Relaxed structures from a DFT study of the reaction SiCl2* → SiCl* + Cl* (decomposition of an adsorbed fragment; the group's Cl moves to a surface Si atom that is bonded to its site) bridging neighbouring atoms of two dimers in one row (Si and Si) on otherwise clean Si(001)-2×1

They can include metastable forms and reference structures, such as a clean host or a free molecule. Learned potentials proposed many of the starting structures, and made any amorphous part.

A slab (Cl2H32Si113), relaxed in r2SCAN+rVV10 with the first 64 atoms held:
147
Lattice="15.3748 0 0 0 15.3748 0 0 0 25" pbc="T T F"
H 1.922 0.789 6
H 5.766 0.789 6
H 9.609 0.789 6
H 13.453 0.789 6
H 1.922 3.055 6
H 5.766 3.055 6
H 9.609 3.055 6
H 13.453 3.055 6
H 1.922 4.633 6
H 5.766 4.633 6
H 9.609 4.633 6
H 13.453 4.633 6
H 1.922 6.899 6
H 5.766 6.899 6
H 9.609 6.899 6
H 13.453 6.899 6
H 1.922 8.476 6
H 5.766 8.476 6
H 9.609 8.476 6
H 13.453 8.476 6
H 1.922 10.742 6
H 5.766 10.742 6
H 9.609 10.742 6
H 13.453 10.742 6
H 1.922 12.32 6
H 5.766 12.32 6
H 9.609 12.32 6
H 13.453 12.32 6
H 1.922 14.586 6
H 5.766 14.586 6
H 9.609 14.586 6
H 13.453 14.586 6
Si 1.922 1.922 6.968
Si 5.766 1.922 6.968
Si 9.609 1.922 6.968
Si 13.453 1.922 6.968
Si 1.922 5.766 6.968
Si 5.766 5.766 6.968
Si 9.609 5.766 6.968
Si 13.453 5.766 6.968
Si 1.922 9.609 6.968
Si 5.766 9.609 6.968
Si 9.609 9.609 6.968
Si 13.453 9.609 6.968
Si 1.922 13.453 6.968
Si 5.766 13.453 6.968
Si 9.609 13.453 6.968
Si 13.453 13.453 6.968
Si 0 1.922 8.327
Si 3.844 1.922 8.327
Si 7.687 1.922 8.327
Si 11.531 1.922 8.327
Si 0 5.766 8.327
Si 3.844 5.766 8.327
Si 7.687 5.766 8.327
Si 11.531 5.766 8.327
Si 0 9.609 8.327
Si 3.844 9.609 8.327
Si 7.687 9.609 8.327
Si 11.531 9.609 8.327
Si 0 13.453 8.327
Si 3.844 13.453 8.327
Si 7.687 13.453 8.327
Si 11.531 13.453 8.327
Si 3.873 0 9.696
Si 15.321 0.001 9.673
Si 3.899 3.847 9.685
Si 7.651 3.847 9.684
Si 11.557 3.848 9.705
Si 15.342 3.843 9.692
Si 3.871 7.681 9.684
Si 7.654 7.686 9.692
Si 11.581 7.683 9.67
Si 15.335 7.685 9.668
Si 3.882 11.535 9.667
Si 7.654 11.53 9.672
Si 11.585 11.537 9.681
Si 15.343 11.535 9.685
Si 7.647 15.372 9.698
Si 11.552 15.368 9.689
Si 1.895 0.006 10.94
Si 1.943 3.848 10.941
Si 1.905 7.688 10.94
Si 9.631 7.659 10.937
Si 1.937 11.538 10.936
Si 9.614 11.532 10.925
Si 9.586 3.859 10.976
Si 9.599 15.355 10.98
Si 13.442 0.003 11.126
Si 5.753 7.666 11.137
Si 13.463 7.68 11.114
Si 5.764 11.54 11.104
Si 13.467 11.536 11.147
Si 5.761 0.008 11.162
Si 13.456 3.844 11.154
Si 5.781 3.857 11.15
Si 9.755 9.6 12.198
Si 1.92 1.926 12.269
Si 9.602 1.919 12.285
Si 1.926 5.769 12.272
Si 9.598 5.779 12.326
Si 1.931 9.616 12.257
Si 9.607 13.412 12.304
Si 1.904 13.458 12.263
Si 13.449 1.912 12.55
Si 13.457 5.776 12.542
Si 5.716 9.615 12.485
Si 13.482 9.593 12.518
Si 5.731 13.435 12.547
Si 13.441 13.471 12.544
Si 5.768 1.94 12.566
Si 5.785 5.772 12.592
Si 7.835 9.597 13.53
Si 0.102 1.817 13.802
Si 11.421 1.83 13.804
Si 3.733 2.043 13.809
Si 7.793 2.055 13.826
Si 3.739 5.66 13.81
Si 0.106 5.885 13.801
Si 11.448 5.906 13.813
Si 0.115 9.495 13.784
Si 11.483 9.491 13.771
Si 3.728 9.727 13.803
Si 3.71 13.347 13.802
Si 7.744 13.394 13.828
Si 11.412 13.511 13.802
Si 0.088 13.577 13.798
Si 7.812 5.737 13.884
Si 2.851 0.012 14.536
Si 0.977 3.851 14.536
Si 10.571 3.88 14.541
Si 2.856 7.691 14.538
Si 0.958 11.54 14.513
Si 8.697 0.031 14.572
Si 8.673 7.753 14.858
Si 8.532 11.427 14.894
Si 10.937 11.479 14.9
Si 10.911 15.361 15.22
Si 0.628 0.006 15.262
Si 3.2 3.851 15.269
Si 8.355 3.869 15.26
Si 0.633 7.697 15.262
Si 11.037 7.725 15.3
Si 3.172 11.537 15.253
Si 7.8 9.547 16.118
Cl 5.799 9.509 16.65
Cl 11.602 11.473 16.87

A slab (Cl2H32Si113), relaxed in r2SCAN+rVV10 with the first 64 atoms held:
147
Lattice="15.3748 0 0 0 15.3748 0 0 0 25" pbc="T T F"
H 1.922 0.789 6
H 5.766 0.789 6
H 9.609 0.789 6
H 13.453 0.789 6
H 1.922 3.055 6
H 5.766 3.055 6
H 9.609 3.055 6
H 13.453 3.055 6
H 1.922 4.633 6
H 5.766 4.633 6
H 9.609 4.633 6
H 13.453 4.633 6
H 1.922 6.899 6
H 5.766 6.899 6
H 9.609 6.899 6
H 13.453 6.899 6
H 1.922 8.476 6
H 5.766 8.476 6
H 9.609 8.476 6
H 13.453 8.476 6
H 1.922 10.742 6
H 5.766 10.742 6
H 9.609 10.742 6
H 13.453 10.742 6
H 1.922 12.32 6
H 5.766 12.32 6
H 9.609 12.32 6
H 13.453 12.32 6
H 1.922 14.586 6
H 5.766 14.586 6
H 9.609 14.586 6
H 13.453 14.586 6
Si 1.922 1.922 6.968
Si 5.766 1.922 6.968
Si 9.609 1.922 6.968
Si 13.453 1.922 6.968
Si 1.922 5.766 6.968
Si 5.766 5.766 6.968
Si 9.609 5.766 6.968
Si 13.453 5.766 6.968
Si 1.922 9.609 6.968
Si 5.766 9.609 6.968
Si 9.609 9.609 6.968
Si 13.453 9.609 6.968
Si 1.922 13.453 6.968
Si 5.766 13.453 6.968
Si 9.609 13.453 6.968
Si 13.453 13.453 6.968
Si 0 1.922 8.327
Si 3.844 1.922 8.327
Si 7.687 1.922 8.327
Si 11.531 1.922 8.327
Si 0 5.766 8.327
Si 3.844 5.766 8.327
Si 7.687 5.766 8.327
Si 11.531 5.766 8.327
Si 0 9.609 8.327
Si 3.844 9.609 8.327
Si 7.687 9.609 8.327
Si 11.531 9.609 8.327
Si 0 13.453 8.327
Si 3.844 13.453 8.327
Si 7.687 13.453 8.327
Si 11.531 13.453 8.327
Si 15.315 -0.001 9.677
Si 3.902 3.844 9.683
Si 7.655 3.847 9.687
Si 15.353 3.843 9.685
Si 11.561 3.85 9.699
Si 3.865 7.681 9.68
Si 7.641 7.686 9.685
Si 11.572 7.683 9.668
Si 15.326 7.686 9.673
Si 3.896 11.537 9.671
Si 7.672 11.533 9.684
Si 11.597 11.535 9.679
Si 15.358 11.535 9.681
Si 3.876 15.373 9.698
Si 7.635 15.373 9.696
Si 11.536 15.368 9.693
Si 1.894 0.002 10.937
Si 1.947 3.844 10.943
Si 1.9 7.689 10.938
Si 9.616 7.687 10.925
Si 1.949 11.539 10.938
Si 9.642 11.555 10.939
Si 9.598 3.862 10.978
Si 9.58 15.351 10.982
Si 13.466 3.842 11.132
Si 5.743 7.668 11.132
Si 13.446 7.692 11.121
Si 13.485 11.537 11.136
Si 5.777 11.55 11.118
Si 13.425 15.365 11.126
Si 5.782 3.835 11.151
Si 5.757 15.367 11.173
Si 9.748 9.617 12.201
Si 1.92 1.921 12.268
Si 9.544 1.92 12.281
Si 1.918 5.769 12.268
Si 9.564 5.806 12.3
Si 1.929 9.615 12.258
Si 9.582 13.429 12.336
Si 1.912 13.459 12.268
Si 13.466 1.914 12.527
Si 13.475 5.768 12.524
Si 5.713 9.616 12.481
Si 13.476 9.608 12.526
Si 13.436 13.459 12.548
Si 5.778 1.922 12.58
Si 5.754 5.759 12.566
Si 5.773 13.43 12.587
Si 7.826 9.606 13.528
Si 0.104 1.81 13.803
Si 7.804 1.897 13.849
Si 11.434 1.892 13.768
Si 3.734 2.03 13.805
Si 3.726 5.655 13.809
Si 11.442 5.803 13.759
Si 0.107 5.882 13.806
Si 0.113 9.5 13.783
Si 3.728 9.726 13.804
Si 11.471 9.723 13.777
Si 3.725 13.348 13.805
Si 11.429 13.297 13.831
Si 0.088 13.574 13.795
Si 7.771 5.7 13.854
Si 7.79 13.456 13.89
Si 2.845 0.003 14.541
Si 0.978 3.845 14.535
Si 10.434 3.847 14.542
Si 2.851 7.691 14.534
Si 0.962 11.542 14.512
Si 10.468 15.289 14.546
Si 8.466 7.742 14.868
Si 10.858 7.763 14.913
Si 8.641 11.439 14.884
Si 8.242 3.811 15.219
Si 3.173 11.538 15.249
Si 8.266 15.37 15.219
Si 0.617 0 15.267
Si 3.199 3.841 15.265
Si 0.627 7.699 15.263
Si 11.015 11.478 15.309
Si 7.785 9.609 16.117
Cl 5.789 9.555 16.666
Cl 11.521 7.716 16.881

A slab (Cl2H32Si113), relaxed in r2SCAN+rVV10 with the first 64 atoms held:
147
Lattice="15.3748 0 0 0 15.3748 0 0 0 25" pbc="T T F"
H 1.922 0.789 6
H 5.766 0.789 6
H 9.609 0.789 6
H 13.453 0.789 6
H 1.922 3.055 6
H 5.766 3.055 6
H 9.609 3.055 6
H 13.453 3.055 6
H 1.922 4.633 6
H 5.766 4.633 6
H 9.609 4.633 6
H 13.453 4.633 6
H 1.922 6.899 6
H 5.766 6.899 6
H 9.609 6.899 6
H 13.453 6.899 6
H 1.922 8.476 6
H 5.766 8.476 6
H 9.609 8.476 6
H 13.453 8.476 6
H 1.922 10.742 6
H 5.766 10.742 6
H 9.609 10.742 6
H 13.453 10.742 6
H 1.922 12.32 6
H 5.766 12.32 6
H 9.609 12.32 6
H 13.453 12.32 6
H 1.922 14.586 6
H 5.766 14.586 6
H 9.609 14.586 6
H 13.453 14.586 6
Si 1.922 1.922 6.968
Si 5.766 1.922 6.968
Si 9.609 1.922 6.968
Si 13.453 1.922 6.968
Si 1.922 5.766 6.968
Si 5.766 5.766 6.968
Si 9.609 5.766 6.968
Si 13.453 5.766 6.968
Si 1.922 9.609 6.968
Si 5.766 9.609 6.968
Si 9.609 9.609 6.968
Si 13.453 9.609 6.968
Si 1.922 13.453 6.968
Si 5.766 13.453 6.968
Si 9.609 13.453 6.968
Si 13.453 13.453 6.968
Si 0 1.922 8.327
Si 3.844 1.922 8.327
Si 7.687 1.922 8.327
Si 11.531 1.922 8.327
Si 0 5.766 8.327
Si 3.844 5.766 8.327
Si 7.687 5.766 8.327
Si 11.531 5.766 8.327
Si 0 9.609 8.327
Si 3.844 9.609 8.327
Si 7.687 9.609 8.327
Si 11.531 9.609 8.327
Si 0 13.453 8.327
Si 3.844 13.453 8.327
Si 7.687 13.453 8.327
Si 11.531 13.453 8.327
Si 3.866 -0.001 9.692
Si 15.314 0.002 9.675
Si 3.911 3.846 9.689
Si 7.674 3.844 9.694
Si 11.574 3.849 9.701
Si 15.351 3.844 9.69
Si 3.858 7.683 9.679
Si 7.64 7.69 9.682
Si 11.569 7.681 9.674
Si 15.322 7.684 9.673
Si 3.894 11.538 9.672
Si 7.663 11.532 9.677
Si 11.592 11.535 9.678
Si 15.355 11.533 9.679
Si 7.63 15.37 9.692
Si 11.535 15.369 9.693
Si 1.89 0.006 10.938
Si 1.952 3.848 10.94
Si 1.895 7.688 10.94
Si 9.606 7.661 10.929
Si 1.945 11.538 10.937
Si 9.63 11.527 10.929
Si 9.62 3.852 10.989
Si 9.573 15.348 10.978
Si 13.427 0.01 11.126
Si 5.74 7.676 11.122
Si 13.448 7.674 11.126
Si 13.479 11.526 11.133
Si 5.776 11.551 11.12
Si 5.746 0 11.158
Si 5.801 3.849 11.156
Si 13.471 3.852 11.151
Si 9.755 9.592 12.203
Si 1.92 1.927 12.266
Si 9.598 1.906 12.294
Si 1.922 5.768 12.272
Si 9.642 5.787 12.319
Si 1.93 9.616 12.258
Si 9.559 13.406 12.302
Si 1.908 13.459 12.263
Si 13.452 1.92 12.549
Si 5.716 9.614 12.484
Si 13.48 9.596 12.52
Si 13.467 13.462 12.516
Si 5.768 1.926 12.57
Si 5.766 5.782 12.568
Si 13.437 5.771 12.562
Si 5.754 13.447 12.572
Si 7.834 9.617 13.529
Si 0.104 1.822 13.802
Si 7.795 1.821 13.833
Si 3.732 2.036 13.809
Si 11.43 2.016 13.816
Si 3.735 5.663 13.81
Si 11.42 5.827 13.831
Si 0.1 5.88 13.8
Si 0.114 9.494 13.786
Si 11.484 9.474 13.777
Si 3.729 9.726 13.802
Si 3.715 13.353 13.802
Si 11.439 13.408 13.751
Si 0.093 13.572 13.8
Si 7.791 5.859 13.855
Si 7.773 13.513 13.864
Si 2.836 0.009 14.537
Si 0.986 3.854 14.537
Si 2.853 7.693 14.538
Si 0.964 11.535 14.514
Si 10.503 0.012 14.556
Si 8.722 3.84 14.578
Si 8.749 7.791 14.878
Si 10.862 11.441 14.912
Si 8.462 11.464 14.876
Si 10.937 3.896 15.158
Si 3.177 11.54 15.249
Si 0.613 0.008 15.265
Si 3.211 3.849 15.268
Si 0.63 7.692 15.261
Si 11.101 7.69 15.285
Si 8.295 15.364 15.274
Si 7.796 9.555 16.111
Cl 5.791 9.425 16.619
Cl 11.551 11.506 16.871

A slab (Cl2H32Si113), relaxed in r2SCAN+rVV10 with the first 64 atoms held:
147
Lattice="15.3748 0 0 0 15.3748 0 0 0 25" pbc="T T F"
H 1.922 0.789 6
H 5.766 0.789 6
H 9.609 0.789 6
H 13.453 0.789 6
H 1.922 3.055 6
H 5.766 3.055 6
H 9.609 3.055 6
H 13.453 3.055 6
H 1.922 4.633 6
H 5.766 4.633 6
H 9.609 4.633 6
H 13.453 4.633 6
H 1.922 6.899 6
H 5.766 6.899 6
H 9.609 6.899 6
H 13.453 6.899 6
H 1.922 8.476 6
H 5.766 8.476 6
H 9.609 8.476 6
H 13.453 8.476 6
H 1.922 10.742 6
H 5.766 10.742 6
H 9.609 10.742 6
H 13.453 10.742 6
H 1.922 12.32 6
H 5.766 12.32 6
H 9.609 12.32 6
H 13.453 12.32 6
H 1.922 14.586 6
H 5.766 14.586 6
H 9.609 14.586 6
H 13.453 14.586 6
Si 1.922 1.922 6.968
Si 5.766 1.922 6.968
Si 9.609 1.922 6.968
Si 13.453 1.922 6.968
Si 1.922 5.766 6.968
Si 5.766 5.766 6.968
Si 9.609 5.766 6.968
Si 13.453 5.766 6.968
Si 1.922 9.609 6.968
Si 5.766 9.609 6.968
Si 9.609 9.609 6.968
Si 13.453 9.609 6.968
Si 1.922 13.453 6.968
Si 5.766 13.453 6.968
Si 9.609 13.453 6.968
Si 13.453 13.453 6.968
Si 0 1.922 8.327
Si 3.844 1.922 8.327
Si 7.687 1.922 8.327
Si 11.531 1.922 8.327
Si 0 5.766 8.327
Si 3.844 5.766 8.327
Si 7.687 5.766 8.327
Si 11.531 5.766 8.327
Si 0 9.609 8.327
Si 3.844 9.609 8.327
Si 7.687 9.609 8.327
Si 11.531 9.609 8.327
Si 0 13.453 8.327
Si 3.844 13.453 8.327
Si 7.687 13.453 8.327
Si 11.531 13.453 8.327
Si 15.308 0.001 9.681
Si 3.904 3.844 9.684
Si 7.669 3.846 9.689
Si 11.577 3.85 9.697
Si 15.353 3.843 9.684
Si 3.855 7.683 9.677
Si 7.636 7.688 9.68
Si 11.566 7.681 9.672
Si 15.318 7.684 9.676
Si 3.899 11.537 9.673
Si 7.674 11.533 9.684
Si 11.6 11.535 9.678
Si 15.361 11.535 9.678
Si 3.867 15.371 9.696
Si 7.628 15.371 9.693
Si 11.532 15.37 9.697
Si 1.888 0.002 10.939
Si 1.948 3.844 10.94
Si 1.893 7.688 10.94
Si 9.603 7.682 10.924
Si 1.951 11.539 10.937
Si 9.644 11.555 10.938
Si 9.618 3.858 10.976
Si 9.566 15.354 10.98
Si 13.42 0 11.137
Si 5.793 3.834 11.146
Si 13.476 3.841 11.141
Si 5.736 7.676 11.12
Si 13.439 7.682 11.132
Si 13.491 11.538 11.131
Si 5.782 11.551 11.121
Si 5.748 15.36 11.165
Si 9.755 9.613 12.198
Si 1.921 1.923 12.267
Si 9.602 1.92 12.285
Si 1.916 5.766 12.267
Si 9.617 5.799 12.299
Si 1.931 9.616 12.258
Si 9.589 13.432 12.332
Si 1.916 13.457 12.269
Si 5.737 5.766 12.546
Si 13.455 5.761 12.545
Si 5.716 9.614 12.484
Si 13.482 9.61 12.519
Si 13.441 13.457 12.542
Si 5.767 1.916 12.567
Si 13.448 1.919 12.55
Si 5.778 13.432 12.591
Si 7.834 9.61 13.529
Si 0.103 1.818 13.801
Si 7.793 1.787 13.829
Si 3.732 2.029 13.808
Si 11.419 2.003 13.806
Si 3.723 5.655 13.809
Si 11.425 5.699 13.796
Si 7.754 5.8 13.821
Si 0.103 5.876 13.805
Si 0.115 9.502 13.784
Si 3.73 9.727 13.805
Si 11.482 9.72 13.773
Si 3.728 13.346 13.807
Si 11.436 13.309 13.822
Si 0.09 13.57 13.794
Si 7.802 13.463 13.89
Si 2.845 0 14.542
Si 0.988 3.846 14.539
Si 2.851 7.693 14.533
Si 0.968 11.541 14.516
Si 10.555 15.334 14.547
Si 8.716 3.799 14.576
Si 10.946 7.727 14.893
Si 8.549 7.766 14.872
Si 8.653 11.441 14.872
Si 10.932 3.852 15.224
Si 0.618 0.002 15.259
Si 3.212 3.841 15.272
Si 0.629 7.696 15.257
Si 3.18 11.538 15.255
Si 11.026 11.482 15.306
Si 8.337 15.34 15.26
Si 7.801 9.606 16.121
Cl 5.802 9.507 16.654
Cl 11.589 7.735 16.868

A slab (Cl2H34Si113), relaxed in r2SCAN+rVV10 with the first 64 atoms held:
149
Lattice="15.3748 0 0 0 15.3748 0 0 0 25" pbc="T T F"
H 1.922 0.789 6
H 5.766 0.789 6
H 9.609 0.789 6
H 13.453 0.789 6
H 1.922 3.055 6
H 5.766 3.055 6
H 9.609 3.055 6
H 13.453 3.055 6
H 1.922 4.633 6
H 5.766 4.633 6
H 9.609 4.633 6
H 13.453 4.633 6
H 1.922 6.899 6
H 5.766 6.899 6
H 9.609 6.899 6
H 13.453 6.899 6
H 1.922 8.476 6
H 5.766 8.476 6
H 9.609 8.476 6
H 13.453 8.476 6
H 1.922 10.742 6
H 5.766 10.742 6
H 9.609 10.742 6
H 13.453 10.742 6
H 1.922 12.32 6
H 5.766 12.32 6
H 9.609 12.32 6
H 13.453 12.32 6
H 1.922 14.586 6
H 5.766 14.586 6
H 9.609 14.586 6
H 13.453 14.586 6
Si 1.922 1.922 6.968
Si 5.766 1.922 6.968
Si 9.609 1.922 6.968
Si 13.453 1.922 6.968
Si 1.922 5.766 6.968
Si 5.766 5.766 6.968
Si 9.609 5.766 6.968
Si 13.453 5.766 6.968
Si 1.922 9.609 6.968
Si 5.766 9.609 6.968
Si 9.609 9.609 6.968
Si 13.453 9.609 6.968
Si 1.922 13.453 6.968
Si 5.766 13.453 6.968
Si 9.609 13.453 6.968
Si 13.453 13.453 6.968
Si 0 1.922 8.327
Si 3.844 1.922 8.327
Si 7.687 1.922 8.327
Si 11.531 1.922 8.327
Si 0 5.766 8.327
Si 3.844 5.766 8.327
Si 7.687 5.766 8.327
Si 11.531 5.766 8.327
Si 0 9.609 8.327
Si 3.844 9.609 8.327
Si 7.687 9.609 8.327
Si 11.531 9.609 8.327
Si 0 13.453 8.327
Si 3.844 13.453 8.327
Si 7.687 13.453 8.327
Si 11.531 13.453 8.327
Si 15.316 0 9.678
Si 3.898 3.847 9.685
Si 7.651 3.847 9.689
Si 15.34 3.843 9.693
Si 11.55 3.85 9.71
Si 3.871 7.679 9.681
Si 7.644 7.683 9.682
Si 11.586 7.676 9.658
Si 15.338 7.685 9.669
Si 3.885 11.538 9.667
Si 7.652 11.533 9.668
Si 11.594 11.545 9.673
Si 15.351 11.536 9.686
Si 3.876 15.373 9.7
Si 7.648 15.372 9.704
Si 11.544 15.366 9.697
Si 1.894 0.004 10.939
Si 1.941 3.846 10.942
Si 1.907 7.689 10.941
Si 9.632 7.655 10.9
Si 1.944 11.536 10.941
Si 9.623 11.563 10.899
Si 9.581 3.867 10.996
Si 9.595 15.348 11.001
Si 5.749 7.664 11.134
Si 13.46 7.681 11.11
Si 5.765 11.542 11.105
Si 13.473 11.546 11.142
Si 13.434 15.372 11.137
Si 13.451 3.84 11.155
Si 5.779 3.853 11.153
Si 5.765 15.37 11.173
Si 9.703 9.61 12.113
Si 1.915 1.924 12.269
Si 9.592 1.922 12.3
Si 1.921 5.769 12.269
Si 9.551 5.808 12.328
Si 1.942 9.613 12.265
Si 9.584 13.404 12.337
Si 1.905 13.459 12.267
Si 13.465 5.779 12.54
Si 5.741 9.614 12.471
Si 13.501 9.599 12.505
Si 5.762 1.934 12.566
Si 13.443 1.91 12.56
Si 5.78 5.767 12.592
Si 5.754 13.425 12.571
Si 13.43 13.464 12.565
Si 7.862 9.598 13.481
Si 11.456 9.6 13.676
Si 0.1 1.813 13.806
Si 11.416 1.811 13.824
Si 3.728 2.037 13.808
Si 7.782 2.024 13.835
Si 3.734 5.657 13.805
Si 11.428 5.827 13.78
Si 0.11 5.886 13.807
Si 0.124 9.498 13.789
Si 3.757 9.724 13.8
Si 3.717 13.344 13.802
Si 11.393 13.494 13.828
Si 0.089 13.573 13.804
Si 7.787 5.771 13.92
Si 7.748 13.321 13.901
Si 2.852 0.004 14.54
Si 0.977 3.847 14.536
Si 2.874 7.695 14.537
Si 0.973 11.54 14.519
Si 10.513 3.832 14.562
Si 8.673 15.365 14.59
Si 10.838 11.481 14.928
Si 10.788 7.76 14.966
Si 8.395 7.865 14.973
Si 8.436 11.292 14.999
Si 3.188 11.532 15.25
Si 10.89 15.349 15.233
Si 0.628 0.003 15.267
Si 3.198 3.849 15.267
Si 8.308 3.862 15.255
Si 0.649 7.699 15.265
H 11.351 7.79 16.346
Si 7.837 9.565 16.586
Cl 5.789 9.551 16.912
Cl 11.609 11.367 16.862
H 8.463 9.565 17.937

A slab (Cl2H32Si113), relaxed in r2SCAN+rVV10 with the first 64 atoms held:
147
Lattice="15.3748 0 0 0 15.3748 0 0 0 25" pbc="T T F"
H 1.922 0.789 6
H 5.766 0.789 6
H 9.609 0.789 6
H 13.453 0.789 6
H 1.922 3.055 6
H 5.766 3.055 6
H 9.609 3.055 6
H 13.453 3.055 6
H 1.922 4.633 6
H 5.766 4.633 6
H 9.609 4.633 6
H 13.453 4.633 6
H 1.922 6.899 6
H 5.766 6.899 6
H 9.609 6.899 6
H 13.453 6.899 6
H 1.922 8.476 6
H 5.766 8.476 6
H 9.609 8.476 6
H 13.453 8.476 6
H 1.922 10.742 6
H 5.766 10.742 6
H 9.609 10.742 6
H 13.453 10.742 6
H 1.922 12.32 6
H 5.766 12.32 6
H 9.609 12.32 6
H 13.453 12.32 6
H 1.922 14.586 6
H 5.766 14.586 6
H 9.609 14.586 6
H 13.453 14.586 6
Si 1.922 1.922 6.968
Si 5.766 1.922 6.968
Si 9.609 1.922 6.968
Si 13.453 1.922 6.968
Si 1.922 5.766 6.968
Si 5.766 5.766 6.968
Si 9.609 5.766 6.968
Si 13.453 5.766 6.968
Si 1.922 9.609 6.968
Si 5.766 9.609 6.968
Si 9.609 9.609 6.968
Si 13.453 9.609 6.968
Si 1.922 13.453 6.968
Si 5.766 13.453 6.968
Si 9.609 13.453 6.968
Si 13.453 13.453 6.968
Si 0 1.922 8.327
Si 3.844 1.922 8.327
Si 7.687 1.922 8.327
Si 11.531 1.922 8.327
Si 0 5.766 8.327
Si 3.844 5.766 8.327
Si 7.687 5.766 8.327
Si 11.531 5.766 8.327
Si 0 9.609 8.327
Si 3.844 9.609 8.327
Si 7.687 9.609 8.327
Si 11.531 9.609 8.327
Si 0 13.453 8.327
Si 3.844 13.453 8.327
Si 7.687 13.453 8.327
Si 11.531 13.453 8.327
Si 3.873 -0.001 9.696
Si 15.318 0 9.677
Si 3.895 3.846 9.681
Si 7.65 3.846 9.685
Si 11.555 3.848 9.704
Si 15.343 3.842 9.691
Si 3.876 7.682 9.686
Si 7.649 7.685 9.69
Si 11.578 7.68 9.666
Si 15.338 7.685 9.67
Si 3.887 11.535 9.67
Si 7.651 11.531 9.67
Si 11.586 11.541 9.679
Si 15.349 11.536 9.685
Si 7.648 15.373 9.7
Si 11.55 15.369 9.691
Si 1.895 0.004 10.939
Si 1.942 3.846 10.942
Si 1.909 7.69 10.94
Si 9.629 7.664 10.927
Si 1.942 11.536 10.94
Si 9.615 11.554 10.914
Si 9.587 3.858 10.98
Si 9.601 15.356 10.985
Si 5.775 3.849 11.144
Si 13.455 3.835 11.15
Si 5.756 7.673 11.146
Si 13.458 7.682 11.11
Si 5.766 11.535 11.113
Si 13.471 11.545 11.142
Si 13.437 15.373 11.133
Si 5.76 0.001 11.163
Si 9.696 9.614 12.166
Si 1.916 1.924 12.269
Si 9.596 1.921 12.29
Si 1.925 5.77 12.268
Si 9.562 5.79 12.32
Si 1.939 9.614 12.263
Si 9.597 13.42 12.315
Si 1.904 13.458 12.267
Si 13.477 5.772 12.53
Si 5.745 9.618 12.509
Si 13.502 9.599 12.506
Si 5.762 1.934 12.562
Si 13.444 1.909 12.557
Si 5.772 5.761 12.579
Si 5.741 13.433 12.553
Si 13.432 13.467 12.559
Si 7.857 9.613 13.57
Si 11.473 9.611 13.706
Si 0.1 1.811 13.806
Si 11.416 1.804 13.818
Si 3.73 2.037 13.807
Si 7.785 2.029 13.823
Si 3.734 5.659 13.807
Si 11.451 5.802 13.774
Si 0.114 5.883 13.804
Si 0.123 9.496 13.789
Si 3.744 9.724 13.808
Si 3.715 13.344 13.803
Si 7.745 13.355 13.848
Si 11.397 13.509 13.816
Si 0.087 13.574 13.802
Si 7.785 5.727 13.877
Si 2.85 0.006 14.538
Si 0.979 3.845 14.536
Si 2.864 7.694 14.543
Si 0.967 11.54 14.519
Si 8.675 0.001 14.578
Si 10.515 3.82 14.559
Si 10.781 7.73 14.906
Si 8.412 7.771 14.95
Si 10.851 11.509 14.939
Si 8.452 11.398 15.001
Si 10.895 15.35 15.239
Si 0.627 0.002 15.266
Si 3.2 3.848 15.265
Si 8.304 3.854 15.261
Si 0.636 7.696 15.268
Si 3.18 11.534 15.253
Si 7.851 9.557 16.493
Cl 5.782 9.522 16.79
Cl 11.631 11.427 16.867
